Relaxed point defects in K2SnP2 (Ibam)

Each is one defect in a periodic cell, named by the atoms that it adds and removes. Nearby atoms may have rearranged, and its site needn't be the most stable one. Unless it was free, the lattice is the bulk crystal's, which may come from another functional.

One interstitial Cd atom (CdK20P20Sn10, charge +2), relaxed in r2SCAN+rVV10:
51
Lattice="3.5375 -6.5359 10.0077 3.5375 6.5359 10.0077 -10.6126 -6.5359 3.3359" pbc="T T T"
Sn -0.131 0.032 1.659
K -6.123 -4.529 3.264
K -2.327 -2.333 3.626
Sn -0.188 -0.075 4.98
P 1.127 1.394 6.539
P -9.405 -7.872 6.621
K -1.076 -4.723 6.624
K -8.071 -4.755 6.693
P -1.332 -1.487 6.715
P -4.741 -5.147 6.778
K -4.588 -1.938 6.787
Sn -0.052 0.004 8.323
Sn -3.429 -6.601 8.353
K 1.213 -4.2 9.678
K -8.203 -8.414 9.938
P -4.828 -7.859 10.047
K -6.162 -4.743 9.986
P 1.479 -1.112 9.97
P -1.557 1.135 10.006
P -1.92 -5.299 10.086
K -2.563 -2.027 10.077
P -5.958 -1.484 10.147
K 2.517 2.025 10.106
P 1.856 5.282 10.11
Sn -3.489 -6.495 11.68
Cd -0.041 -6.532 11.662
Sn -0.024 0.013 11.67
P -1.935 -7.8 13.219
P -5.965 -11.664 13.307
P 1.834 -5.313 13.259
K 2.516 -2.045 13.288
K -4.71 -1.806 13.318
P 1.509 1.121 13.343
K -5.966 -8.343 13.363
P -4.716 -5.13 13.39
P -1.525 -1.125 13.363
K -1.283 -4.214 13.67
Sn -3.367 -6.537 15.013
Sn -0.004 -0.007 15.021
P -4.706 -8.036 16.542
K 4.521 -1.932 16.603
P 1.266 -1.489 16.642
P 5.676 1.347 16.561
K -5.879 -4.659 16.652
K 1.014 -4.725 16.719
K -2.481 -1.883 16.734
P -2.201 -5.197 16.791
Sn -3.571 -6.659 18.347
K 2.227 -2.323 19.736
K -1.251 -4.655 20.039
Sn -3.769 -6.521 21.676

One interstitial Cd atom (CdK20P20Sn10), relaxed in r2SCAN+rVV10:
51
Lattice="3.5375 -6.5359 10.0077 3.5375 6.5359 10.0077 -10.6126 -6.5359 3.3359" pbc="T T T"
Sn -0.035 -0.003 1.704
K -6.282 -4.747 3.633
K -2.354 -1.712 3.731
Sn 0.085 0.031 5.06
K -1.109 -4.618 6.647
P -9.252 -7.869 6.684
P -4.934 -5.183 6.658
K -4.67 -1.921 6.714
P -1.297 -1.367 6.677
K -8.206 -4.562 6.764
P 1.432 1.31 6.756
Sn -3.579 -6.54 8.292
Sn 0.045 -0.079 8.363
P -2.195 -5.214 9.946
P -1.357 1.344 9.928
K -8.099 -8.51 9.997
P -4.82 -7.957 9.971
K 1.098 -4.631 10.018
K -2.509 -1.961 9.996
P -5.783 -1.368 10
K 2.509 1.863 10.002
P 2.222 5.109 10.048
K -5.899 -4.66 10.107
P 1.364 -1.4 10.067
Sn -0.073 -0.058 11.649
Sn -3.4 -6.686 11.651
Cd -0.451 3.198 11.796
P -4.781 -5.235 13.243
K -4.714 -1.963 13.343
K 2.429 -1.873 13.304
P -1.438 -1.356 13.325
P 1.214 1.454 13.297
K 4.595 1.931 13.317
P -5.883 -11.665 13.352
K -5.975 -8.413 13.352
P -2.096 -8.014 13.398
P 2.279 -5.114 13.43
K -1.088 -4.631 13.351
Sn -3.515 -6.547 15.009
Sn -0.076 0.025 14.96
K 4.692 -1.985 16.472
P 1.307 -1.314 16.558
P -4.926 -7.839 16.695
P -2.207 -5.153 16.702
K 1.082 -4.62 16.723
K -2.46 -1.94 16.671
P 5.681 1.329 16.7
Sn -3.554 -6.492 18.349
K 2.631 -1.686 19.321
K -1.058 -4.651 20.098
Sn -3.59 -6.57 21.692

One interstitial Cd atom (CdK48P48Sn24, charge +1, atomic moments summing to 0.5 μB), relaxed in r2SCAN+rVV10:
121
Lattice="10.6126 -6.5359 -10.0077 -10.6126 -6.5359 -10.0077 7.075 13.0719 -6.6718" pbc="T T T"
Sn 7.044 -0.039 -25.008
K 4.574 -1.949 -23.43
P 5.703 1.367 -23.389
K 9.47 1.883 -23.34
Sn 3.531 -6.594 -21.695
Sn 6.937 -0.011 -21.665
K 4.768 2.27 -20.382
K 2.266 -2.236 -20.308
K 1.049 -8.514 -20.033
P 2.136 -5.346 -20.002
K 5.961 -4.592 -20.015
P 1.604 1.248 -19.996
P 8.297 1.347 -20.019
K 11.652 1.859 -20.021
P 5.453 -1.27 -19.935
Sn 3.556 -6.642 -18.36
Sn 0.09 0.011 -18.359
Sn 6.986 0.004 -18.333
Cd 3.536 0.069 -18.346
K -1.071 -8.399 -16.727
P 2.198 -7.94 -16.667
P 4.967 -5.35 -16.709
P -2.197 -5.122 -16.709
K 8.22 -4.653 -16.674
K 1.141 -4.603 -16.703
K -2.448 -1.865 -16.673
P 8.352 -1.355 -16.696
P 1.618 -1.261 -16.749
P 5.469 1.248 -16.701
P 12.813 1.335 -16.678
P -1.225 1.361 -16.681
K 9.543 1.89 -16.673
K -1.113 4.626 -16.69
K 5.923 4.587 -16.705
K 13.067 4.583 -16.709
P 16.357 5.127 -16.679
P 9.234 5.167 -16.694
P 2.112 5.354 -16.716
K 4.803 -2.242 -16.387
K 2.317 2.271 -16.306
Sn 3.579 -6.602 -15.019
Sn -3.509 -6.459 -15.003
Sn 0.127 0.008 -15.024
Sn 7.013 -0.016 -15.004
Sn 10.59 6.494 -15.022
Sn 3.493 6.575 -14.999
P 2.294 -5.158 -13.38
P -4.9 -5.122 -13.366
K -4.576 -1.907 -13.357
P -1.238 -1.372 -13.413
P 12.819 -1.402 -13.374
P 8.351 1.371 -13.359
K 11.648 1.815 -13.393
K -2.452 1.851 -13.351
K 8.134 4.632 -13.352
P 4.815 5.147 -13.371
P 11.9 5.092 -13.378
K 13.035 8.422 -13.417
K -5.924 -8.484 -13.311
K 1.118 -8.437 -13.347
P 4.862 -7.971 -13.32
P -2.124 -7.711 -13.305
P 9.31 -5.208 -13.343
K 6.032 -4.714 -13.299
K -0.985 -4.594 -13.342
K 2.503 -1.902 -13.257
K 9.52 -1.942 -13.338
P 5.786 -1.437 -13.312
P -5.758 1.342 -13.332
P 1.366 1.387 -13.304
K 4.647 1.894 -13.264
K 1.002 4.663 -13.269
P -2.332 5.115 -13.262
P 2.146 7.869 -13.295
P 9.323 7.898 -13.324
K 6.01 8.41 -13.346
Sn 3.537 -6.563 -11.682
Sn -3.541 -6.405 -11.67
Sn 0.017 -0.008 -11.679
Sn 7.076 -0.026 -11.664
Sn 3.524 6.504 -11.671
Sn 10.671 6.515 -11.687
P -9.304 -5.22 -9.98
P 4.865 -5.221 -9.999
P -2.187 -5.143 -9.952
K -6.054 -4.57 -9.996
K 1.088 -4.626 -10.015
K 8.159 -4.641 -10.024
K 4.638 -1.951 -9.973
K -2.433 -1.915 -9.99
P -5.68 -1.372 -10.046
P 1.343 -1.374 -10.018
P 8.398 -1.38 -9.996
P -1.325 1.347 -10.02
P 5.731 1.336 -10.01
K 2.453 1.908 -9.984
K 9.487 1.906 -9.994
K -1.091 4.633 -9.991
K 6.011 4.601 -9.99
P 2.194 5.155 -9.988
P 9.337 5.187 -9.986
P 4.881 7.857 -10.017
K 8.132 8.406 -10.025
Sn 0.011 -0.023 -8.345
Sn 7.075 0.005 -8.329
Sn 3.543 6.523 -8.338
K -4.568 -1.989 -6.684
K 2.49 -1.914 -6.663
P -1.296 -1.408 -6.679
P 1.318 1.351 -6.671
K 4.615 1.93 -6.665
K 1.071 4.614 -6.673
P 4.903 5.182 -6.679
K 6.031 8.421 -6.673
P 5.808 -1.369 -6.629
Sn 0.02 -0.046 -5.003
Sn 3.549 6.516 -5.009
K -2.458 -1.958 -3.348
P 1.349 -1.406 -3.326
K 2.442 1.886 -3.345
Sn 0.001 -0.044 -1.666
